Relaxed point defects in Gd2Ni2Pb (Cmmm)

Each is one defect in a periodic cell, named by the atoms that it adds and removes. Nearby atoms may have rearranged, and its site needn't be the most stable one. Unless it was free, the lattice is the bulk crystal's, which may come from another functional.

One interstitial H atom (Gd8HNi8Pb4), relaxed in r2SCAN with the lattice free:
21
Lattice="0 14.1432 0 2.0203 21.2148 3.7175 6.0609 -21.2148 -3.7175" pbc="T T T"
Ni 4.083 -9.96 -1.909
Pb 4.048 -7.142 -1.926
Ni 4.043 -4.291 -1.852
Ni 6.104 -2.896 -1.939
Pb 6.068 -0.08 -1.894
Ni 6.061 2.776 -1.918
Gd 4.042 1.92 -0.067
Gd 2.02 5.008 -0.094
Gd 1.968 8.948 -0.069
Gd 6.116 8.948 -0.064
H 4.042 9.812 -0.067
Gd 4.042 12.091 -0.067
Gd 6.064 5.008 -0.039
Ni 4.042 9.852 1.719
Ni 1.981 11.247 1.806
Pb 2.017 14.064 1.76
Ni 2.023 16.919 1.785
Ni 4.001 18.326 1.775
Pb 4.036 21.145 1.793
Gd 2.022 23.136 3.651
Gd 2.022 33.306 3.651
